Relaxed structures from a DFT study of In on Si's site next to Zn on Si's site in Si (Fd-3m)

They can include metastable forms, forms that only their symmetry keeps from distorting, and reference structures, such as a clean host or a free molecule. Many lattices were held, and may come from another functional. Learned potentials proposed many of the starting structures, and made any amorphous part.

A supercell with the defect (1 In, 214 Si and 1 Zn atoms, net moment 1 μB), relaxed in HSE06:
216
Lattice="16.3327 0 0 0 0 16.3327 0 -16.3327 0" pbc="T T T"
Si 0.655 -15.671 0.663
Si 6.104 -15.664 0.666
Si 11.565 -15.653 0.682
Si 3.391 -12.951 0.667
Si 8.837 -12.937 0.678
Si 14.289 -12.928 0.681
Si 0.68 -10.213 0.683
Si 6.118 -10.217 0.679
Si 11.562 -10.214 0.685
Si 3.401 -7.489 0.682
Si 8.84 -7.493 0.686
Si 14.282 -7.533 0.725
Si 0.669 -4.812 0.729
Si 6.126 -4.765 0.681
Si 11.523 -4.773 0.725
Si 3.384 -2.068 0.662
Si 14.243 -2.053 0.73
Si 8.841 -2.042 0.683
Si 4.757 -14.298 2.033
Si 10.201 -14.292 2.041
Si 15.646 -14.292 2.042
Si 2.043 -11.58 2.033
Si 7.482 -11.573 2.042
Si 12.926 -11.571 2.047
Si 4.763 -8.853 2.041
Si 10.207 -8.849 2.048
Si 7.484 -6.128 2.047
Si 4.762 -3.408 2.042
Si 2.029 -0.694 2.026
Si 7.474 -0.68 2.033
Si 15.652 -8.876 2.069
Si 2.044 -6.156 2.075
Si 12.924 -6.132 2.054
Si 10.179 -3.402 2.07
Si 15.644 -3.411 2.058
Si 12.9 -0.678 2.075
Si 3.394 -15.661 3.386
Si 8.838 -15.654 3.396
Si 14.287 -15.652 3.407
Si 0.681 -12.934 3.399
Si 6.12 -12.935 3.396
Si 11.564 -12.933 3.401
Si 3.401 -10.216 3.397
Si 8.844 -10.211 3.403
Si 14.285 -10.22 3.418
Si 0.677 -7.507 3.424
Si 6.122 -7.491 3.401
Si 11.566 -7.49 3.415
Si 3.404 -4.768 3.407
Si 8.835 -4.769 3.419
Si 14.285 -4.77 3.415
Si 0.677 -2.045 3.405
Si 6.122 -2.042 3.399
Si 11.548 -2.045 3.423
Si 2.043 -14.295 4.756
Si 7.484 -14.289 4.759
Si 12.927 -14.286 4.766
Si 4.765 -11.571 4.759
Si 10.208 -11.568 4.766
Si 15.653 -11.572 4.764
Si 2.048 -8.859 4.768
Si 7.488 -8.847 4.767
Si 12.931 -8.846 4.776
Si 4.769 -6.127 4.766
Si 10.21 -6.125 4.775
Si 15.652 -6.129 4.772
Si 2.043 -3.403 4.765
Si 7.483 -3.401 4.765
Si 12.925 -3.403 4.773
Si 4.759 -0.679 4.754
Si 10.196 -0.674 4.768
Si 15.651 -0.679 4.765
Si 6.123 -15.65 6.115
Si 0.681 -15.649 6.12
Si 11.565 -15.648 6.121
Si 3.404 -12.931 6.115
Si 8.846 -12.929 6.122
Si 14.287 -12.917 6.118
Si 0.683 -10.21 6.121
Si 6.126 -10.209 6.122
Si 11.568 -10.205 6.129
Si 3.407 -7.491 6.121
Si 8.85 -7.487 6.13
Si 14.292 -7.482 6.137
Si 0.682 -4.764 6.125
Si 6.139 -4.768 6.118
Si 11.573 -4.763 6.137
Si 3.405 -2.04 6.12
Si 8.846 -2.04 6.121
Si 14.29 -2.039 6.125
Si 4.767 -14.287 7.476
Si 10.211 -14.285 7.486
Si 15.657 -14.265 7.463
Si 2.049 -11.561 7.472
Si 7.489 -11.565 7.485
Si 12.933 -11.558 7.491
Si 15.656 -8.85 7.486
Si 4.771 -8.844 7.486
Si 10.214 -8.84 7.494
Si 2.049 -6.126 7.481
Si 7.496 -6.122 7.492
Si 12.941 -6.114 7.506
Si 4.79 -3.398 7.463
Si 10.205 -3.4 7.486
Si 15.658 -3.397 7.484
Si 2.046 -0.675 7.481
Si 7.494 -0.673 7.472
Si 12.929 -0.672 7.481
Si 3.41 -15.645 8.837
Si 8.847 -15.646 8.839
Si 14.289 -15.612 8.808
Si 0.684 -12.906 8.825
Si 6.127 -12.927 8.84
Si 11.571 -12.92 8.846
Si 3.409 -10.208 8.839
Si 8.852 -10.203 8.846
Si 0.69 -7.492 8.841
Si 6.134 -7.485 8.846
Si 3.443 -4.765 8.808
Si 0.685 -2.037 8.839
Si 6.148 -2.038 8.826
Si 11.564 -2.033 8.841
Si 14.294 -10.199 8.856
Si 11.577 -7.477 8.858
Si 8.857 -4.762 8.856
Si 14.309 -4.746 8.866
Si 2.051 -14.256 10.175
Si 7.491 -14.283 10.203
Si 12.931 -14.284 10.207
Si 4.772 -11.563 10.203
Si 10.215 -11.557 10.21
Si 15.655 -11.566 10.208
Si 2.048 -8.853 10.206
Si 7.497 -8.84 10.21
Si 12.943 -8.827 10.222
Si 4.772 -6.125 10.207
Si 10.228 -6.112 10.222
Si 15.681 -6.118 10.215
Si 2.11 -3.39 10.154
Si 7.489 -3.4 10.208
Si 12.938 -3.373 10.215
Si 4.799 -0.672 10.176
Si 10.202 -0.675 10.206
Si 15.665 -0.612 10.153
Si 0.699 -15.605 11.521
Si 0.864 -4.83 11.487
Si 3.449 -2.023 11.522
Si 14.226 -1.857 11.488
Si 6.134 -15.644 11.56
Si 11.533 -15.616 11.564
Si 3.411 -12.92 11.56
Si 8.843 -12.913 11.563
Si 14.294 -12.928 11.57
Si 0.683 -10.208 11.57
Si 6.141 -10.211 11.563
Si 11.577 -10.197 11.573
Si 3.439 -7.522 11.564
Si 8.858 -7.478 11.572
Si 14.307 -7.463 11.591
Si 6.127 -4.761 11.57
Si 11.592 -4.747 11.59
Si 8.847 -2.039 11.57
Si 2.077 -0.644 12.812
Si 4.781 -14.273 12.92
Si 10.186 -14.269 12.934
Si 15.659 -14.294 12.925
Si 2.044 -11.571 12.927
Si 7.491 -11.563 12.931
Si 12.932 -11.566 12.932
Si 4.786 -8.869 12.934
Si 10.205 -8.85 12.935
Si 15.656 -8.849 12.936
Si 2.097 -6.175 12.935
Si 7.489 -6.123 12.931
In 15.587 -3.468 12.901
Si 4.76 -3.395 12.926
Si 10.206 -3.399 12.935
Si 7.484 -0.678 12.928
Si 12.879 -0.625 12.936
Si 12.926 -6.129 12.967
Si 3.408 -15.647 14.24
Si 8.842 -15.651 14.291
Si 14.271 -15.633 14.287
Si 0.68 -12.932 14.288
Si 6.133 -12.923 14.286
Si 11.559 -12.919 14.289
Si 3.403 -10.213 14.291
Si 8.847 -10.209 14.292
Si 14.291 -10.209 14.295
Si 0.678 -7.489 14.296
Si 6.136 -7.495 14.289
Si 11.557 -7.498 14.302
Si 3.421 -4.784 14.288
Si 8.846 -4.764 14.295
Si 6.123 -2.042 14.288
Si 11.566 -2.043 14.296
Si 14.204 -4.851 14.482
Zn 0.954 -1.768 14.504
Si 2.034 -14.318 15.629
Si 4.737 -0.689 15.629
Si 7.475 -14.297 15.651
Si 12.916 -14.276 15.657
Si 4.758 -11.581 15.651
Si 10.199 -11.57 15.659
Si 15.654 -11.571 15.652
Si 2.041 -8.851 15.654
Si 7.485 -8.857 15.659
Si 12.924 -8.857 15.662
Si 15.646 -6.19 15.723
Si 4.778 -6.138 15.657
Si 10.198 -6.13 15.661
Si 2.035 -3.518 15.696
Si 7.483 -3.401 15.651
Si 12.865 -3.408 15.723
Si 10.204 -0.68 15.654
Si 15.537 -0.686 15.696
